Relaxed structures: Ca2Cu3Ge

One point defect at a time was put into Ca2Cu3Ge: Ca vacancy; Cu vacancy; Ge vacancy. The perfect cell has 36 atoms. Its lattice was held, and the atoms relaxed.

A neutral Ca vacancy in Ca2Cu3Ge (P63/mmc), 36-atom cell, relaxed in r2SCAN:
{"group": "R3", "cell": {"a": 9.25, "c": 25.349}, "sites": [["Ca", "3a", 0, 0, 0.1285], ["Ca", "3a", 0, 0, 0.349], ["Ca", "3a", 0, 0, 0.4812], ["Ca", "3a", 0, 0, 0.6827], ["Ca", "3a", 0, 0, 0.8145], ["Ca", "9b", 0.0025, 0.3278, 0.1876], ["Ca", "9b", 0.0462, 0.379, 0.6541], ["Cu", "9b", 0.0002, 0.4861, 0.0829], ["Cu", "9b", 0.0003, 0.8332, 0.9146], ["Cu", "9b", 0.0163, 0.5195, 0.4182], ["Cu", "9b", 0.1637, 0.8137, 0.0844], ["Cu", "9b", 0.1638, 0.1637, 0.2489], ["Cu", "9b", 0.1669, 0.1664, 0.584], ["Ge", "9b", 0.0005, 0.649, 0.9997], ["Ge", "9b", 0.0005, 0.6655, 0.1673]]}

A neutral Ca vacancy in Ca2Cu3Ge (P63/mmc), 36-atom cell, relaxed in PBEsol:
{"group": "R3", "cell": {"a": 9.177, "c": 25.111}, "sites": [["Ca", "3a", 0, 0, 0.2037], ["Ca", "3a", 0, 0, 0.519], ["Ca", "3a", 0, 0, 0.6499], ["Ca", "3a", 0, 0, 0.8524], ["Ca", "3a", 0, 0, 0.9838], ["Ca", "9b", 0.0005, 0.2922, 0.347], ["Ca", "9b", 0.0072, 0.3382, 0.8123], ["Cu", "9b", 0.001, 0.8344, 0.7493], ["Cu", "9b", 0.0136, 0.5145, 0.5824], ["Cu", "9b", 0.1555, 0.3335, 0.5835], ["Cu", "9b", 0.1639, 0.1635, 0.0844], ["Cu", "9b", 0.1655, 0.8189, 0.2487], ["Cu", "9b", 0.1665, 0.1663, 0.4184], ["Ge", "9b", 0.0017, 0.6679, 0.4995], ["Ge", "9b", 0.0158, 0.6819, 0.6667]]}

A neutral Cu vacancy in Ca2Cu3Ge (P63/mmc), 36-atom cell, relaxed in r2SCAN:
{"group": "C2", "cell": {"a": 16.022, "b": 9.25, "c": 9.996, "beta": 122.3}, "sites": [["Ca", "4c", 0.0653, 0.2494, 0.6959], ["Ca", "4c", 0.0655, 0.4153, 0.1944], ["Ca", "4c", 0.1007, 0.9158, 0.8011], ["Ca", "4c", 0.1008, 0.7487, 0.3063], ["Ca", "4c", 0.2293, 0.7479, 0.6919], ["Ca", "4c", 0.2307, 0.9155, 0.1928], ["Cu", "2a", 0, 0.9142, 0], ["Cu", "4c", 0.0815, 0.4955, 0.5001], ["Cu", "4c", 0.0829, 0.6664, 0.0001], ["Cu", "4c", 0.0842, 0.1648, 0.0011], ["Cu", "4c", 0.0847, 0.02, 0.4997], ["Cu", "4c", 0.167, 0.4152, 0.9997], ["Cu", "4c", 0.171, 0.2545, 0.5008], ["Cu", "4c", 0.2498, 0.9997, 0.4996], ["Cu", "4c", 0.2499, 0.1654, 0.0011], ["Ge", "4c", 0.0828, 0.0833, 0.2477], ["Ge", "4c", 0.084, 0.5776, 0.7532], ["Ge", "4c", 0.2487, 0.5825, 0.2477]]}

A neutral Cu vacancy in Ca2Cu3Ge (P63/mmc), 36-atom cell, relaxed in PBEsol:
{"group": "C2", "cell": {"a": 15.896, "b": 9.177, "c": 9.906, "beta": 122.33}, "sites": [["Ca", "4c", 0.065, 0.2497, 0.6952], ["Ca", "4c", 0.0652, 0.4154, 0.1935], ["Ca", "4c", 0.1011, 0.9159, 0.802], ["Ca", "4c", 0.1011, 0.7489, 0.307], ["Ca", "4c", 0.229, 0.7481, 0.6912], ["Ca", "4c", 0.2305, 0.9155, 0.1919], ["Cu", "2a", 0, 0.9141, 0], ["Cu", "4c", 0.0821, 0.4959, 0.5001], ["Cu", "4c", 0.0827, 0.6666, 0.9999], ["Cu", "4c", 0.0838, 0.018, 0.4997], ["Cu", "4c", 0.0844, 0.1653, 0.0011], ["Cu", "4c", 0.167, 0.4147, 0.9998], ["Cu", "4c", 0.1706, 0.2543, 0.5008], ["Cu", "4c", 0.2498, 0.4997, 0.5004], ["Cu", "4c", 0.2499, 0.1657, 0.0013], ["Ge", "4c", 0.0831, 0.0834, 0.2482], ["Ge", "4c", 0.0837, 0.5779, 0.7521], ["Ge", "4c", 0.2489, 0.5825, 0.2482]]}

A neutral Ge vacancy in Ca2Cu3Ge (P63/mmc), 36-atom cell, relaxed in r2SCAN:
{"group": "R-3", "cell": {"a": 9.25, "c": 25.349}, "sites": [["Ca", "18f", 0.0002, 0.3346, 0.8146], ["Ca", "18f", 0.0014, 0.67, 0.9811], ["Cu", "18f", 0.0011, 0.8381, 0.0853], ["Cu", "18f", 0.0023, 0.8303, 0.7491], ["Cu", "18f", 0.0033, 0.169, 0.5838], ["Ge", "3b", 0, 0, 0.5], ["Ge", "6c", 0, 0, 0.1712], ["Ge", "6c", 0, 0, 0.3327]]}

A neutral Ge vacancy in Ca2Cu3Ge (P63/mmc), 36-atom cell, relaxed in PBEsol:
{"group": "R-3", "cell": {"a": 9.177, "c": 25.111}, "sites": [["Ca", "18f", 0.0001, 0.6657, 0.8145], ["Ca", "18f", 0.0013, 0.3312, 0.9808], ["Cu", "18f", 0.0009, 0.1637, 0.0853], ["Cu", "18f", 0.002, 0.1719, 0.7491], ["Cu", "18f", 0.0029, 0.8335, 0.5838], ["Ge", "3b", 0, 0, 0.5], ["Ge", "6c", 0, 0, 0.1707], ["Ge", "6c", 0, 0, 0.3328]]}
